Relaxed structures: Fm-3m TbAs(100) on Pmmn Cu3Sn(001)

4 cells of TbAs(100) on 3 of Cu3Sn(001), with [011] along [100]; the film is strained by +4.0% and −0.6% in the plane and −0.2% along its normal. The learned potential PET-MAD placed the film on the substrate, for up to three pairs of terminations. DFT then relaxed up to 6 Å on each side of the interface, with the rest of the substrate held and the rest of the film rigid, and the same atoms of each slab alone.

The interface (16 As, 54 Cu, 18 Sn and 16 Tb atoms), relaxed in r2SCAN+rVV10:
104
Lattice="4.282 0 0 0 16.3784 0 0 0 38.4" pbc="T T F"
Sn 2.14 0.001 7.33
Sn 2.14 5.46 7.33
Sn 2.14 10.92 7.33
Cu 2.141 2.728 7.733
Cu 2.141 8.188 7.733
Cu 2.141 13.647 7.733
Cu 0.002 1.388 8.253
Cu 0 4.071 8.255
Cu 0.002 6.847 8.253
Cu 0 9.53 8.255
Cu 0.002 12.307 8.253
Cu 0 14.99 8.255
Cu 2.141 1.312 9.777
Cu 2.141 4.147 9.776
Cu 2.141 6.771 9.777
Cu 2.141 9.606 9.776
Cu 2.141 12.231 9.777
Cu 2.141 15.066 9.776
Cu 4.281 0.001 10.398
Cu 4.281 5.46 10.398
Cu 4.281 10.92 10.398
Sn 0.002 2.73 10.632
Sn 0.002 8.189 10.632
Sn 0.002 13.649 10.632
Sn 2.141 0 12.135
Sn 2.141 5.46 12.135
Sn 2.141 10.919 12.135
Cu 2.141 2.73 12.321
Cu 2.141 8.189 12.321
Cu 2.141 13.649 12.321
Cu 0 1.378 13.014
Cu 0 4.081 13.014
Cu 0 6.838 13.014
Cu 0 9.541 13.014
Cu 0 12.297 13.014
Cu 0 15 13.014
Cu 2.141 1.351 14.499
Cu 2.141 4.108 14.499
Cu 2.141 6.811 14.499
Cu 2.141 9.568 14.499
Cu 2.141 12.27 14.499
Cu 2.141 15.027 14.499
Cu 0 0 15.174
Cu 0 5.448 15.155
Cu 0 10.93 15.155
Sn 0 2.74 15.403
Sn 0 8.189 15.388
Sn 0 13.639 15.402
Sn 2.142 0.001 16.88
Sn 2.142 5.477 16.858
Sn 2.142 10.903 16.857
Cu 2.142 2.731 17.122
Cu 2.142 8.19 17.121
Cu 2.142 13.649 17.122
Cu 0.001 1.293 17.733
Cu 0.001 4.146 17.738
Cu 0.001 6.835 17.746
Cu 0.001 9.546 17.746
Cu 0.001 12.235 17.738
Cu 0.001 15.087 17.731
Cu 2.143 1.309 19.309
Cu 2.143 4.206 19.276
Cu 2.143 6.75 19.296
Cu 2.143 9.631 19.296
Cu 2.143 12.175 19.276
Cu 2.143 15.071 19.309
Sn 0.002 2.746 19.937
Sn 0.002 13.635 19.937
Cu 0.002 5.454 19.979
Cu 0.002 10.927 19.979
Cu 0.002 0.001 20.124
Sn 0.002 8.191 20.053
Tb 2.144 6.165 22.336
Tb 2.144 10.217 22.336
Tb 2.143 1.979 22.415
As 0.003 4.141 22.376
As 0.003 12.241 22.376
Tb 2.144 14.404 22.415
As 0.002 0.002 22.532
As 0.003 8.191 22.651
Tb 0.003 0.002 25.339
As 2.144 2.061 25.309
Tb 0.003 4.098 25.316
As 2.144 6.129 25.296
As 2.144 10.254 25.296
Tb 0.003 12.286 25.316
As 2.144 14.322 25.309
Tb 0.004 8.192 25.395
As 0.002 0.002 28.195
Tb 2.146 2.05 28.227
As 0.002 4.096 28.195
Tb 2.146 6.145 28.227
As 0.002 8.191 28.195
Tb 2.146 10.24 28.227
As 0.002 12.285 28.195
Tb 2.146 14.334 28.227
Tb 0.001 0.006 31.001
Tb 0.001 4.1 31.001
Tb 0.001 8.195 31.001
Tb 0.001 12.29 31.001
As 2.145 2.051 31.141
As 2.145 6.146 31.141
As 2.145 10.24 31.141
As 2.145 14.335 31.141

The strained slab of Fm-3m TbAs(100) alone (16 As and 16 Tb atoms), relaxed in r2SCAN+rVV10:
32
Lattice="4.282 0 0 0 16.3784 0 0 0 22.4" pbc="T T F"
As 0.009 0.004 6.825
As 0.009 4.099 6.825
As 0.009 8.194 6.825
As 0.009 12.288 6.825
Tb 2.148 2.054 6.969
Tb 2.148 6.148 6.969
Tb 2.148 10.243 6.969
Tb 2.148 14.337 6.969
Tb 0.01 0.003 9.737
Tb 0.01 4.098 9.737
Tb 0.01 8.192 9.737
Tb 0.01 12.287 9.737
As 2.149 2.05 9.78
As 2.149 6.145 9.78
As 2.149 10.239 9.78
As 2.149 14.334 9.78
As 0.009 -0.001 12.629
As 0.009 4.094 12.629
As 0.009 8.188 12.629
As 0.009 12.283 12.629
Tb 2.154 2.048 12.66
Tb 2.154 6.143 12.66
Tb 2.154 10.237 12.66
Tb 2.154 14.332 12.66
Tb 0.009 0.004 15.435
Tb 0.009 4.098 15.435
Tb 0.009 8.193 15.435
Tb 0.009 12.287 15.435
As 2.152 2.049 15.575
As 2.152 6.143 15.575
As 2.152 10.238 15.575
As 2.152 14.333 15.575
